Relaxed structures from a DFT study of these cases:
- tricarbonyl(trimethylenemethane)ruthenium adsorbed on a full inhibitor layer of 3-hexyne (bound by hexyne → C6H9* + ½ H2; 3.4 per nm²) on bare Co(0001)
- the reaction Ru(tmm)(CO)3 → C7H5O3Ru* + H* (by C-H scission; Ru(tmm)(CO)3 = tricarbonyl(trimethylenemethane)ruthenium) at a full inhibitor layer of 3-hexyne (bound by hexyne → C6H9* + ½ H2; 3.4 per nm²) on bare Co(0001)
- the reaction Ru(tmm)(CO)3 → Ru(tmm)(CO)2* + CO* (Ru(tmm)(CO)3 = tricarbonyl(trimethylenemethane)ruthenium) at a full inhibitor layer of 3-hexyne (bound by hexyne → C6H9* + ½ H2; 3.4 per nm²) on bare Co(0001)
- tricarbonyl(trimethylenemethane)ruthenium adsorbed on a full inhibitor layer of 3-hexyne (bound by hexyne → C6H9* + ½ H2; 3.4 per nm²), less one molecule per cell, on bare Co(0001)
- the reaction Ru(tmm)(CO)3 → C7H5O3Ru* + H* (by C-H scission; Ru(tmm)(CO)3 = tricarbonyl(trimethylenemethane)ruthenium) at a full inhibitor layer of 3-hexyne (bound by hexyne → C6H9* + ½ H2; 3.4 per nm²), less one molecule per cell, on bare Co(0001)

They can include metastable forms and reference structures, such as a clean host or a free molecule. Learned potentials proposed many of the starting structures, and made any amorphous part.

A slab (C37Co112H51O3Ru, net moment 197.6 μB), relaxed in r2SCAN+rVV10 with the first 56 atoms held:
204
Lattice="13.0347 0 0 -6.5174 11.2884 0 0 0 27.5" pbc="T T F"
Co 3.724 0.537 6
Co 10.242 0.537 6
Co -0.466 1.344 6
Co 6.052 1.344 6
Co 1.862 2.15 6
Co 8.38 2.15 6
Co 4.19 2.957 6
Co 10.707 2.957 6
Co 0 3.763 6
Co 6.517 3.763 6
Co 2.328 4.569 6
Co 8.845 4.569 6
Co -1.862 5.375 6
Co 4.655 5.375 6
Co 0.465 6.182 6
Co 6.983 6.182 6
Co -3.724 6.988 6
Co 2.793 6.988 6
Co -1.397 7.794 6
Co 5.121 7.794 6
Co 0.931 8.601 6
Co 7.448 8.601 6
Co -3.259 9.407 6
Co 3.259 9.407 6
Co -0.931 10.213 6
Co 5.586 10.213 6
Co -5.121 11.02 6
Co 1.397 11.02 6
Co 5.121 0.269 8.001
Co 11.638 0.269 8.001
Co 0.931 1.075 8.001
Co 7.448 1.075 8.001
Co 3.259 1.881 8.001
Co 9.776 1.881 8.001
Co -0.931 2.688 8.001
Co 5.586 2.688 8.001
Co 1.397 3.494 8.001
Co 7.914 3.494 8.001
Co 3.724 4.3 8.001
Co 10.242 4.3 8.001
Co -0.465 5.107 8.001
Co 6.052 5.107 8.001
Co 1.862 5.913 8.001
Co 8.38 5.913 8.001
Co -2.328 6.719 8.001
Co 4.19 6.719 8.001
Co 0 7.526 8.001
Co 6.517 7.526 8.001
Co -4.19 8.332 8.001
Co 2.328 8.332 8.001
Co -1.862 9.138 8.001
Co 4.655 9.138 8.001
Co 0.466 9.945 8.001
Co 6.983 9.945 8.001
Co -3.724 10.751 8.001
Co 2.793 10.751 8.001
Co 6.046 1.331 10.044
Co 10.712 2.949 10.041
Co 6.543 3.725 10.049
Co 0.005 3.8 10.038
Co 2.354 4.57 10.038
Co 4.657 5.344 10.039
Co -1.843 5.382 10.039
Co -3.729 7.002 10.031
Co 2.79 7.01 10.037
Co -1.394 7.818 10.04
Co 1.4 11.016 10.037
Co 3.71 0.534 10.081
Co 10.266 0.548 10.072
Co -0.444 1.338 10.057
Co 1.873 2.146 10.061
Co 8.418 2.153 10.054
Co 4.19 2.952 10.083
Co 8.846 4.578 10.051
Co 0.456 6.198 10.065
Co 6.979 6.182 10.064
Co 5.132 7.804 10.067
Co 0.936 8.631 10.079
Co 7.44 8.591 10.068
Co -3.274 9.427 10.089
Co 3.28 9.399 10.053
Co -0.936 10.203 10.065
Co 5.589 10.217 10.102
Co -5.104 11.024 10.094
Co -0.921 2.706 11.908
Co 1.365 3.506 11.942
Co 10.264 4.305 11.918
Co 1.88 5.904 11.947
Co -2.331 6.723 11.913
Co 4.197 6.706 11.905
Co 5.066 0.247 12.004
Co 7.49 1.153 11.954
Co 5.583 2.641 12.013
Co 7.932 3.567 12.045
Co 6.005 5.016 11.976
Co 8.414 5.937 12.016
Co 6.478 7.531 12.046
Co -0.047 7.602 12.026
Co -4.187 8.307 12.009
Co -1.881 9.134 12.029
Co 7.021 9.936 12.005
Co 0.46 9.987 12.047
Co 2.778 10.719 11.955
Co 11.742 0.275 12.123
Co 0.984 1.104 12.067
Co 3.278 1.849 12.069
Co 9.8 1.916 12.071
Co 3.712 4.31 12.099
Co -0.498 5.117 12.086
Co 2.275 8.275 12.056
Co 4.62 9.177 12.105
Co -3.729 10.701 12.194
H 0.107 0.014 13.018
C 6.675 0.079 13.417
C 10.137 0.523 13.415
C 6.758 6.072 13.408
C 0.455 6.223 13.434
C 6.028 1.285 13.484
C 1.821 2.32 13.55
C 2.762 3.321 13.492
C 7.536 4.942 13.53
C 1.458 7.16 13.525
C 4.108 10.527 13.56
H -4.047 8.272 13.73
C -3.741 9.379 13.674
C 6.094 7.155 14.031
C 9.719 1.667 14.129
C 3.25 4.489 14.137
C -0.41 5.34 14.131
C 0.661 10.258 14.105
H 2.451 5.21 14.243
H 5.029 6.974 14.192
H 1.724 10.285 14.301
H 8.677 1.649 14.427
H -1.933 6.824 14.425
H 11.171 3.208 14.646
H 0.049 4.454 14.568
H 0.044 2.381 14.655
H 5.832 3.017 14.674
H 9.108 4.209 14.693
H 3.191 7.18 14.722
C 1.06 2.029 14.832
C 5.681 1.95 14.792
C 8.032 4.313 14.818
C 2.15 7.495 14.837
H -0.255 8.426 14.812
H 2.951 0.536 14.904
H 4.602 1.841 14.92
H 7.676 3.288 14.862
H 5.265 4.735 14.929
C -1.564 5.913 14.908
H 2.205 8.574 14.939
H 4.496 8.933 14.946
H 6.828 8.986 14.945
H 0.957 0.949 14.967
H -2.4 5.219 14.992
C -3.346 9.684 15.009
H -1.189 9.884 15.02
C 4.436 10.018 14.959
C 10.65 2.361 15.097
C 6.749 7.918 15.141
C -0.187 9.485 15.055
H 5.455 10.369 15.158
C 4.239 4.633 15.269
H 7.752 7.542 15.303
H 11.409 1.668 15.463
C -3.233 11.021 15.548
H 4.003 5.54 15.831
H -1.261 6.177 15.929
H -3.354 7.675 15.892
H 7.478 1.541 15.982
H 10.103 2.732 15.967
H 1.743 3.742 15.976
H 4.192 3.8 15.972
C 6.391 1.47 16.055
C 1.603 2.67 16.102
H 1.574 5.803 16.092
C 1.601 6.892 16.127
H 6.187 7.79 16.07
C -3.103 8.715 16.075
H 0.194 9.57 16.08
H 2.538 10.091 16.077
C 3.565 10.446 16.143
H -2.329 11.254 16.101
C 7.76 4.998 16.153
H 10.05 0.237 16.269
H 6.157 0.433 16.287
H 6.716 5.283 16.286
H 8.368 5.893 16.28
H 0.594 7.24 16.346
H 2.562 2.237 16.395
H -2.159 8.82 16.602
H 6.075 2.082 16.904
H 0.905 2.523 16.925
Ru -4.602 10.006 16.94
H 8.021 4.314 16.965
H 2.242 7.184 16.963
H 3.994 10.026 17.055
C -6.085 11.196 17.242
O 12.572 0.554 17.57
C 7.633 8.594 17.967
C -3.556 10.652 18.334
O 7.282 7.741 18.651
O -2.899 11.093 19.167

A slab (C31Co112H42O3Ru, net moment 197 μB), relaxed in r2SCAN+rVV10 with the first 56 atoms held:
189
Lattice="13.0347 0 0 -6.5174 11.2884 0 0 0 27.5" pbc="T T F"
Co 3.724 0.537 6
Co 10.242 0.537 6
Co -0.466 1.344 6
Co 6.052 1.344 6
Co 1.862 2.15 6
Co 8.38 2.15 6
Co 4.19 2.957 6
Co 10.707 2.957 6
Co 0 3.763 6
Co 6.517 3.763 6
Co 2.328 4.569 6
Co 8.845 4.569 6
Co -1.862 5.375 6
Co 4.655 5.375 6
Co 0.465 6.182 6
Co 6.983 6.182 6
Co -3.724 6.988 6
Co 2.793 6.988 6
Co -1.397 7.794 6
Co 5.121 7.794 6
Co 0.931 8.601 6
Co 7.448 8.601 6
Co -3.259 9.407 6
Co 3.259 9.407 6
Co -0.931 10.213 6
Co 5.586 10.213 6
Co -5.121 11.02 6
Co 1.397 11.02 6
Co 5.121 0.269 8.001
Co 11.638 0.269 8.001
Co 0.931 1.075 8.001
Co 7.448 1.075 8.001
Co 3.259 1.881 8.001
Co 9.776 1.881 8.001
Co -0.931 2.688 8.001
Co 5.586 2.688 8.001
Co 1.397 3.494 8.001
Co 7.914 3.494 8.001
Co 3.724 4.3 8.001
Co 10.242 4.3 8.001
Co -0.465 5.107 8.001
Co 6.052 5.107 8.001
Co 1.862 5.913 8.001
Co 8.38 5.913 8.001
Co -2.328 6.719 8.001
Co 4.19 6.719 8.001
Co 0 7.526 8.001
Co 6.517 7.526 8.001
Co -4.19 8.332 8.001
Co 2.328 8.332 8.001
Co -1.862 9.138 8.001
Co 4.655 9.138 8.001
Co 0.466 9.945 8.001
Co 6.983 9.945 8.001
Co -3.724 10.751 8.001
Co 2.793 10.751 8.001
Co 6.049 1.341 10.033
Co 8.415 2.17 10.043
Co 10.704 2.951 10.045
Co -0.001 3.802 10.03
Co 2.356 4.578 10.027
Co -1.854 5.39 10.032
Co 0.456 6.192 10.049
Co -3.737 6.988 10.024
Co 2.798 6.996 10.033
Co -1.401 7.833 10.028
Co 0.947 8.612 10.042
Co -3.26 9.419 10.017
Co 1.415 11.013 10.002
Co 3.719 0.575 10.12
Co 10.251 0.555 10.077
Co -0.439 1.344 10.052
Co 1.887 2.145 10.081
Co 4.174 2.946 10.134
Co 6.522 3.743 10.066
Co 8.836 4.587 10.059
Co 4.66 5.342 10.052
Co 6.972 6.191 10.095
Co 5.135 7.794 10.085
Co 7.423 8.601 10.065
Co 3.284 9.4 10.062
Co -0.943 10.221 10.068
Co 5.586 10.216 10.089
Co -5.118 11.022 10.085
Co 7.502 1.106 11.864
Co -0.93 2.708 11.912
Co 1.362 3.511 11.921
Co 10.265 4.309 11.92
Co 4.198 6.702 11.921
Co -2.345 6.769 11.911
Co -4.187 8.329 11.916
Co 0.515 9.97 11.941
Co 11.682 0.295 12.027
Co 5.609 2.649 12
Co 7.927 3.566 12.042
Co 6.009 5.056 12.023
Co 1.857 5.897 11.958
Co 8.433 5.937 12.042
Co -0.044 7.584 11.965
Co 2.303 8.246 12.026
Co 6.995 9.951 12.013
Co -3.696 10.682 11.992
Co 2.753 10.693 11.989
Co 5.177 0.27 12.066
Co 0.938 1.136 12.085
Co 9.783 1.919 12.107
Co 3.698 4.313 12.104
Co -0.536 5.135 12.052
Co 6.495 7.544 12.124
Co -1.858 9.151 12.128
Co 4.641 9.189 12.098
Co 3.306 1.795 12.518
C 10.097 0.475 13.423
C 0.376 6.249 13.431
C 2.668 3.427 13.534
C 7.512 4.873 13.537
C 6.888 6.099 13.466
C 1.377 7.185 13.49
C -0.863 9.992 13.522
C 4.174 10.52 13.549
C 4.817 1.467 13.647
C 1.65 2.49 13.598
C -4.409 10.708 13.667
O 0.255 9.836 14.018
C -0.594 5.44 14.076
O -5.536 10.647 14.121
C 9.602 1.576 14.156
O 5.621 2.242 14.16
C 3.286 4.516 14.187
C 6.38 7.204 14.184
H 2.617 5.358 14.308
H -2.059 7.009 14.343
Ru -2.494 10.953 14.319
H 8.541 1.527 14.4
H -0.217 2.524 14.521
H -0.239 4.516 14.514
H 5.337 7.1 14.486
H 8.901 3.822 14.696
H 2.197 8.745 14.664
C 0.803 2.306 14.841
C 7.883 4.171 14.83
H -2.65 5.395 14.752
C -1.776 6.047 14.79
C 1.984 7.687 14.784
H 8.285 7.928 14.812
H 10.87 3.212 14.879
H 7.275 3.272 14.923
H 5.335 4.531 14.922
H 2.96 7.202 14.91
H 4.498 8.887 14.903
C 4.426 9.972 14.948
H 0.772 1.254 15.121
C 7.246 7.955 15.149
C 10.461 2.253 15.204
H 6.952 8.992 15.247
H 5.42 10.323 15.238
C 4.317 4.444 15.287
H 11.306 1.614 15.467
H 2.392 10.42 15.635
H 4.262 3.503 15.837
H 1.182 4.221 15.821
H -1.541 6.226 15.848
H 0.165 7.964 15.908
H 4.137 5.263 15.99
C 1.131 7.472 16.025
H -1.951 8.706 15.985
C -2.723 9.464 15.992
C 3.411 10.379 16.024
H 9.882 2.434 16.114
C 1.127 3.161 16.063
C 7.817 4.963 16.13
H 8.513 5.802 16.125
H 7.189 7.502 16.144
H -3.74 9.121 16.12
H -0.27 10.543 16.066
C -1.096 11.24 16.082
C 3.106 0.467 16.18
H 5.664 0.998 16.217
H 0.952 6.411 16.212
H 2.07 0.184 16.309
H 6.817 5.347 16.331
H 10.153 0.068 16.446
H 3.359 1.504 16.35
C -2.394 10.785 16.408
H 2.073 2.892 16.527
H 0.342 3.027 16.813
H 3.434 9.657 16.842
H 1.624 7.894 16.903
H 8.093 4.305 16.958

A slab (C31Co112H42O3Ru, net moment 197 μB), relaxed in r2SCAN+rVV10 with the first 56 atoms held:
189
Lattice="13.0347 0 0 -6.5174 11.2884 0 0 0 27.5" pbc="T T F"
Co 3.724 0.537 6
Co 10.242 0.537 6
Co -0.466 1.344 6
Co 6.052 1.344 6
Co 1.862 2.15 6
Co 8.38 2.15 6
Co 4.19 2.957 6
Co 10.707 2.957 6
Co 0 3.763 6
Co 6.517 3.763 6
Co 2.328 4.569 6
Co 8.845 4.569 6
Co -1.862 5.375 6
Co 4.655 5.375 6
Co 0.465 6.182 6
Co 6.983 6.182 6
Co -3.724 6.988 6
Co 2.793 6.988 6
Co -1.397 7.794 6
Co 5.121 7.794 6
Co 0.931 8.601 6
Co 7.448 8.601 6
Co -3.259 9.407 6
Co 3.259 9.407 6
Co -0.931 10.213 6
Co 5.586 10.213 6
Co -5.121 11.02 6
Co 1.397 11.02 6
Co 5.121 0.269 8.001
Co 11.638 0.269 8.001
Co 0.931 1.075 8.001
Co 7.448 1.075 8.001
Co 3.259 1.881 8.001
Co 9.776 1.881 8.001
Co -0.931 2.688 8.001
Co 5.586 2.688 8.001
Co 1.397 3.494 8.001
Co 7.914 3.494 8.001
Co 3.724 4.3 8.001
Co 10.242 4.3 8.001
Co -0.465 5.107 8.001
Co 6.052 5.107 8.001
Co 1.862 5.913 8.001
Co 8.38 5.913 8.001
Co -2.328 6.719 8.001
Co 4.19 6.719 8.001
Co 0 7.526 8.001
Co 6.517 7.526 8.001
Co -4.19 8.332 8.001
Co 2.328 8.332 8.001
Co -1.862 9.138 8.001
Co 4.655 9.138 8.001
Co 0.466 9.945 8.001
Co 6.983 9.945 8.001
Co -3.724 10.751 8.001
Co 2.793 10.751 8.001
Co 6.049 1.341 10.032
Co 8.415 2.171 10.043
Co 10.704 2.952 10.045
Co -0.002 3.803 10.031
Co 2.356 4.58 10.027
Co -1.854 5.392 10.031
Co 0.457 6.193 10.049
Co -3.736 6.989 10.024
Co 2.798 6.998 10.034
Co -1.4 7.833 10.029
Co 0.947 8.613 10.043
Co -3.259 9.42 10.017
Co 1.415 11.013 10.003
Co 3.719 0.577 10.119
Co 10.252 0.557 10.077
Co -0.44 1.346 10.051
Co 1.887 2.147 10.081
Co 4.174 2.948 10.132
Co 6.522 3.745 10.067
Co 8.836 4.589 10.059
Co 4.66 5.344 10.053
Co 6.972 6.192 10.095
Co 5.136 7.795 10.085
Co 7.423 8.603 10.064
Co 3.284 9.401 10.062
Co -0.943 10.222 10.07
Co 5.588 10.218 10.091
Co -5.117 11.022 10.084
Co 7.502 1.107 11.865
Co -0.93 2.711 11.913
Co 1.359 3.514 11.922
Co 10.265 4.311 11.919
Co 4.199 6.705 11.921
Co -2.344 6.771 11.91
Co -4.186 8.331 11.915
Co 0.515 9.97 11.943
Co 11.684 0.299 12.027
Co 5.612 2.651 11.997
Co 7.928 3.568 12.041
Co 6.011 5.06 12.024
Co 1.857 5.898 11.958
Co 8.435 5.939 12.043
Co -0.043 7.584 11.967
Co 2.304 8.247 12.026
Co 6.994 9.953 12.016
Co -3.694 10.685 11.991
Co 2.755 10.695 11.989
Co 5.177 0.271 12.068
Co 0.94 1.14 12.082
Co 9.782 1.921 12.108
Co 3.699 4.313 12.103
Co -0.537 5.137 12.052
Co 6.497 7.546 12.124
Co -1.856 9.152 12.13
Co 4.643 9.191 12.097
Co 3.309 1.798 12.511
C 10.102 0.478 13.423
C 0.377 6.248 13.433
C 2.668 3.423 13.528
C 7.509 4.876 13.537
C 6.893 6.105 13.467
C 1.381 7.18 13.49
C -0.861 9.999 13.523
C 4.178 10.521 13.548
C 4.812 1.468 13.643
C 1.648 2.488 13.594
C -4.409 10.695 13.668
O 0.253 9.833 14.024
O 5.623 2.24 14.149
C -0.592 5.438 14.077
O -5.538 10.632 14.115
C 9.604 1.577 14.157
C 3.288 4.509 14.187
C 6.389 7.212 14.186
H 2.62 5.351 14.31
Ru -2.497 10.95 14.321
H 8.544 1.523 14.403
H -2.052 7.009 14.356
H -0.238 4.509 14.508
H 5.347 7.109 14.493
H -0.204 2.498 14.555
H 8.896 3.819 14.692
H 2.204 8.739 14.662
C 7.879 4.169 14.828
H -2.649 5.395 14.755
C -1.771 6.043 14.796
C 1.996 7.68 14.78
H 8.291 7.96 14.788
C 0.826 2.293 14.851
H 10.882 3.211 14.865
H 7.269 3.27 14.918
H 5.334 4.577 14.924
H 2.974 7.197 14.898
H 4.501 8.888 14.9
C 4.431 9.973 14.946
H 0.818 1.241 15.131
C 7.26 7.961 15.148
C 10.463 2.259 15.201
H 5.427 10.322 15.234
C 4.32 4.432 15.285
H 6.948 8.989 15.274
H 11.301 1.617 15.477
H 2.399 10.412 15.642
H 4.306 3.469 15.798
H 1.12 4.216 15.844
H -1.534 6.215 15.855
H 0.19 7.96 15.924
H -1.849 8.71 15.947
H 4.108 5.216 16.019
C 1.153 7.46 16.028
C -2.657 9.429 15.971
C 3.421 10.38 16.026
H 9.882 2.457 16.105
C 1.171 3.151 16.065
C 7.817 4.955 16.131
H 8.518 5.789 16.131
H 7.234 7.488 16.135
H -3.655 9.033 16.101
H -0.253 10.618 16.051
C -1.111 11.275 16.081
C 3.069 0.392 16.203
H 5.6 1.04 16.234
H 0.969 6.399 16.208
H 2.046 0.058 16.327
H 6.819 5.345 16.334
H 10.159 0.072 16.442
H 3.272 1.436 16.396
H 2.172 2.958 16.443
C -2.386 10.756 16.406
H 3.452 9.661 16.848
H 0.465 2.938 16.871
H 1.657 7.871 16.904
H 8.087 4.29 16.956

A slab (C31Co112H42O3Ru, net moment 197.1 μB), relaxed in r2SCAN+rVV10 with the first 56 atoms held:
189
Lattice="13.0347 0 0 -6.5174 11.2884 0 0 0 27.5" pbc="T T F"
Co 3.724 0.537 6
Co 10.242 0.537 6
Co -0.466 1.344 6
Co 6.052 1.344 6
Co 1.862 2.15 6
Co 8.38 2.15 6
Co 4.19 2.957 6
Co 10.707 2.957 6
Co 0 3.763 6
Co 6.517 3.763 6
Co 2.328 4.569 6
Co 8.845 4.569 6
Co -1.862 5.375 6
Co 4.655 5.375 6
Co 0.465 6.182 6
Co 6.983 6.182 6
Co -3.724 6.988 6
Co 2.793 6.988 6
Co -1.397 7.794 6
Co 5.121 7.794 6
Co 0.931 8.601 6
Co 7.448 8.601 6
Co -3.259 9.407 6
Co 3.259 9.407 6
Co -0.931 10.213 6
Co 5.586 10.213 6
Co -5.121 11.02 6
Co 1.397 11.02 6
Co 5.121 0.269 8.001
Co 11.638 0.269 8.001
Co 0.931 1.075 8.001
Co 7.448 1.075 8.001
Co 3.259 1.881 8.001
Co 9.776 1.881 8.001
Co -0.931 2.688 8.001
Co 5.586 2.688 8.001
Co 1.397 3.494 8.001
Co 7.914 3.494 8.001
Co 3.724 4.3 8.001
Co 10.242 4.3 8.001
Co -0.465 5.107 8.001
Co 6.052 5.107 8.001
Co 1.862 5.913 8.001
Co 8.38 5.913 8.001
Co -2.328 6.719 8.001
Co 4.19 6.719 8.001
Co 0 7.526 8.001
Co 6.517 7.526 8.001
Co -4.19 8.332 8.001
Co 2.328 8.332 8.001
Co -1.862 9.138 8.001
Co 4.655 9.138 8.001
Co 0.466 9.945 8.001
Co 6.983 9.945 8.001
Co -3.724 10.751 8.001
Co 2.793 10.751 8.001
Co -0.443 1.344 10.048
Co 6.048 1.34 10.031
Co 8.415 2.169 10.044
Co 10.703 2.951 10.046
Co -0.001 3.802 10.03
Co 2.358 4.579 10.031
Co -1.854 5.389 10.033
Co -3.738 6.986 10.026
Co 2.798 6.996 10.035
Co -1.403 7.83 10.029
Co 0.948 8.611 10.04
Co -3.259 9.42 10.023
Co 1.416 11.013 10.002
Co 3.716 0.573 10.115
Co 10.252 0.555 10.078
Co 1.887 2.146 10.074
Co 4.173 2.947 10.139
Co 6.521 3.742 10.067
Co 8.835 4.586 10.059
Co 4.658 5.34 10.056
Co 0.457 6.19 10.051
Co 6.97 6.189 10.096
Co 5.135 7.793 10.086
Co 7.423 8.599 10.066
Co 3.284 9.4 10.063
Co -0.943 10.216 10.063
Co 5.586 10.215 10.089
Co -5.118 11.018 10.081
Co 7.502 1.108 11.864
Co -0.928 2.708 11.91
Co 1.364 3.51 11.916
Co 10.263 4.309 11.921
Co 4.197 6.703 11.922
Co -2.348 6.763 11.913
Co -4.186 8.327 11.918
Co 0.515 9.974 11.938
Co 5.168 0.263 12.042
Co 11.688 0.297 12.028
Co 5.609 2.648 12.001
Co 7.926 3.568 12.041
Co 6.001 5.054 12.03
Co 1.86 5.898 11.968
Co 8.426 5.933 12.044
Co -0.045 7.585 11.961
Co 2.304 8.249 12.027
Co 6.997 9.951 12.016
Co -3.704 10.684 11.998
Co 2.756 10.696 11.99
Co 0.945 1.132 12.059
Co 9.784 1.92 12.109
Co 3.688 4.316 12.126
Co -0.534 5.133 12.056
Co 6.502 7.545 12.12
Co -1.856 9.145 12.127
Co 4.642 9.19 12.099
Co 3.317 1.788 12.526
C 10.107 0.48 13.425
C 0.364 6.259 13.43
C 7.501 4.878 13.54
C 6.859 6.093 13.473
C 1.369 7.19 13.489
C -0.863 9.94 13.537
C 4.858 1.427 13.625
C 1.632 2.47 13.581
C 2.675 3.383 13.551
C 4.179 10.521 13.55
C -4.404 10.673 13.682
O 0.272 9.836 14.003
C -0.607 5.456 14.082
C 9.603 1.577 14.159
O 5.665 2.182 14.166
C 3.228 4.514 14.196
C 6.379 7.215 14.181
O -5.51 10.59 14.17
H 2.492 5.297 14.344
Ru -2.481 10.93 14.312
H 8.542 1.515 14.398
H -0.266 2.549 14.423
H -2.057 7.039 14.352
H 5.322 7.165 14.441
H -0.249 4.538 14.532
H 8.916 3.869 14.703
H -2.671 5.43 14.747
H 2.202 8.74 14.669
C 0.729 2.282 14.785
C 7.879 4.162 14.823
C -1.788 6.07 14.792
C 1.971 7.687 14.787
H 7.319 3.23 14.876
H 10.855 3.222 14.893
H 2.936 7.183 14.924
H 8.286 7.872 14.887
H 4.483 8.883 14.903
C 4.424 9.969 14.949
H 0.642 1.224 15.03
H 5.176 3.994 15.011
C 10.447 2.261 15.215
C 7.236 7.918 15.188
H 5.422 10.307 15.241
C 4.271 4.526 15.277
H 6.962 8.959 15.303
H 11.292 1.629 15.492
H 4.529 5.555 15.531
H 2.393 10.424 15.638
H 1.198 4.143 15.831
H -1.556 6.239 15.852
H 0.136 7.978 15.885
C 1.021 3.091 16.047
C 1.1 7.486 16.019
C 3.412 10.382 16.025
C 3.187 0.622 16.11
H 9.854 2.442 16.115
C 7.741 4.907 16.144
H -2.175 8.725 16.106
C -2.867 9.556 16.053
H -0.328 10.383 16.118
C -1.075 11.162 16.083
H 2.127 0.444 16.234
H 5.793 0.895 16.161
H 3.536 1.642 16.209
H 3.867 4.064 16.189
H 8.427 5.752 16.202
H 0.916 6.427 16.213
H 7.135 7.443 16.168
H -3.916 9.324 16.176
H 6.728 5.272 16.308
H 10.157 0.071 16.445
C -2.416 10.86 16.408
H 1.885 2.721 16.593
H 0.158 3.028 16.717
H 3.434 9.661 16.846
H 1.583 7.914 16.899
H 7.984 4.223 16.961

A slab (C24Co112H36, net moment 197.8 μB), relaxed in r2SCAN+rVV10 with the first 56 atoms held:
172
Lattice="13.0347 0 0 -6.5174 11.2884 0 0 0 25" pbc="T T F"
Co 3.724 0.537 6
Co 10.242 0.537 6
Co -0.466 1.344 6
Co 6.052 1.344 6
Co 1.862 2.15 6
Co 8.38 2.15 6
Co 4.19 2.957 6
Co 10.707 2.957 6
Co 0 3.763 6
Co 6.517 3.763 6
Co 2.328 4.569 6
Co 8.845 4.569 6
Co -1.862 5.375 6
Co 4.655 5.375 6
Co 0.465 6.182 6
Co 6.983 6.182 6
Co -3.724 6.988 6
Co 2.793 6.988 6
Co -1.397 7.794 6
Co 5.121 7.794 6
Co 0.931 8.601 6
Co 7.448 8.601 6
Co -3.259 9.407 6
Co 3.259 9.407 6
Co -0.931 10.213 6
Co 5.586 10.213 6
Co -5.121 11.02 6
Co 1.397 11.02 6
Co 5.121 0.269 8.001
Co 11.638 0.269 8.001
Co 0.931 1.075 8.001
Co 7.448 1.075 8.001
Co 3.259 1.881 8.001
Co 9.776 1.881 8.001
Co -0.931 2.688 8.001
Co 5.586 2.688 8.001
Co 1.397 3.494 8.001
Co 7.914 3.494 8.001
Co 3.724 4.3 8.001
Co 10.242 4.3 8.001
Co -0.465 5.107 8.001
Co 6.052 5.107 8.001
Co 1.862 5.913 8.001
Co 8.38 5.913 8.001
Co -2.328 6.719 8.001
Co 4.19 6.719 8.001
Co 0 7.526 8.001
Co 6.517 7.526 8.001
Co -4.19 8.332 8.001
Co 2.328 8.332 8.001
Co -1.862 9.138 8.001
Co 4.655 9.138 8.001
Co 0.466 9.945 8.001
Co 6.983 9.945 8.001
Co -3.724 10.751 8.001
Co 2.793 10.751 8.001
Co 3.728 0.549 10.043
Co 6.057 1.355 10.036
Co -1.837 5.378 10.049
Co -3.725 6.985 10.027
Co -1.387 7.809 10.023
Co -3.261 9.415 10.031
Co -0.929 10.224 10.034
Co -5.118 11.029 10.047
Co 1.411 11.028 10.039
Co 10.239 0.546 10.094
Co -0.454 1.342 10.05
Co 1.867 2.158 10.071
Co 8.401 2.167 10.079
Co 10.699 2.94 10.057
Co 4.183 2.97 10.077
Co 0.004 3.791 10.063
Co 6.529 3.775 10.078
Co 2.339 4.577 10.089
Co 8.842 4.576 10.066
Co 4.655 5.351 10.079
Co 0.471 6.187 10.093
Co 6.975 6.187 10.107
Co 2.794 7.002 10.062
Co 5.137 7.796 10.077
Co 0.945 8.611 10.066
Co 7.435 8.585 10.057
Co 3.263 9.412 10.091
Co 5.575 10.213 10.063
Co 7.448 1.1 11.945
Co -0.93 2.686 11.927
Co 10.277 4.302 11.93
Co 4.202 6.725 11.941
Co -2.333 6.751 11.918
Co -4.17 8.348 11.935
Co -1.871 9.158 11.948
Co 7.01 9.937 11.934
Co 5.136 0.26 11.962
Co 11.707 0.261 12.028
Co 0.945 1.064 12.029
Co 3.319 1.816 12.029
Co 5.607 2.653 11.952
Co 1.344 3.49 12.029
Co 1.892 5.91 12.043
Co 8.468 5.933 12.035
Co -0.055 7.617 12.01
Co 0.448 9.986 11.954
Co -3.714 10.739 11.952
Co 9.77 1.909 12.105
Co 7.902 3.558 12.078
Co 3.724 4.278 12.116
Co -0.503 5.126 12.104
Co 6.013 5.081 12.088
Co 6.513 7.56 12.109
Co 2.283 8.29 12.077
Co 4.624 9.184 12.065
Co 2.715 10.716 12.065
C 10.224 0.502 13.444
C 0.486 6.204 13.447
C 1.919 2.074 13.5
C 2.704 3.208 13.477
C 7.052 6.204 13.478
C 1.286 7.332 13.522
C 4.197 10.499 13.539
C 7.536 4.912 13.562
C 6.696 7.404 14.146
C 9.922 1.69 14.15
C 3.501 4.129 14.186
C -0.456 5.423 14.157
H -1.057 2.233 14.42
H 2.991 5.03 14.514
H -1.763 7.094 14.523
H -4.311 8.069 14.469
H 0.623 0.763 14.618
H 8.93 1.743 14.593
H -0.095 4.486 14.573
H 5.709 7.403 14.607
H 5.143 2.814 14.65
H 2.065 8.938 14.706
H 7.525 9.34 14.688
C 1.53 1.355 14.787
H 8.939 3.913 14.79
C 7.714 8.274 14.845
H 4.243 8.799 14.832
C 11.009 2.417 14.894
H 10.856 3.496 14.909
C 7.915 4.268 14.889
H -2.492 5.541 14.923
C -1.555 6.102 14.939
C 1.54 7.997 14.864
C 4.469 9.864 14.896
H 2.322 0.621 14.981
H 7.312 3.366 15.029
C 4.641 3.697 15.058
H 5.547 9.922 15.076
H 5.373 4.497 15.152
H 0.558 8.266 15.275
H 3.291 6.876 15.479
H 0.578 3.014 15.825
H 11.078 2.088 15.939
C 2.296 7.127 15.859
H 7.711 8.093 15.927
H 2.658 10.572 15.883
C 1.344 2.258 16.002
H 8.529 5.991 16.05
H -1.263 6.228 15.991
H 1.764 6.192 16.048
H 4.293 3.449 16.071
C 7.83 5.158 16.123
C 3.726 10.471 16.083
H 10.627 0.169 16.334
H 2.268 2.776 16.256
H 6.832 5.574 16.268
H 2.42 7.648 16.811
H 1.035 1.666 16.866
H 8.089 4.579 17.012
H 3.85 9.833 16.961
